Relaxed point defects in AlPrLi2O4 (I-42m)

Each is one defect in a periodic cell, named by the atoms that it adds and removes. Nearby atoms may have rearranged, and its site needn't be the most stable one. Unless it was free, the lattice is the bulk crystal's, which may come from another functional.

One interstitial H atom (Al3HLi6O12Pr3, net moment 1 μB), relaxed in r2SCAN with the lattice free:
25
Lattice="-5.1722 -0.0099 0.0019 5.1623 -5.2295 -0.0025 12.902 -13.0728 9.8289" pbc="T T T"
H 0.162 -2.931 0.049
Pr -2.578 -2.629 0
Al -0.011 -0.033 0
O 4.103 -6.245 1.035
O 1.031 -4.283 1.059
Li 2.587 -5.253 1.669
Li -0.032 -2.581 1.75
O 6.702 -6.819 2.289
O -1.57 -3.659 2.288
Al 7.738 -7.845 3.291
Pr -0.01 -5.231 3.295
O 6.711 -8.885 4.294
O 3.605 -6.81 4.28
Li 7.741 -10.465 4.933
Li 5.154 -7.844 4.916
O 6.181 -11.506 5.544
O 4.127 -9.427 5.55
Al 10.324 -10.462 6.549
Pr 12.899 -13.076 6.558
O 9.284 -11.497 7.538
O 11.349 -14.682 7.56
Li 12.911 -15.684 8.128
Li 10.305 -13.09 8.17
O 8.781 -14.077 8.787
O 11.842 -12.112 8.786
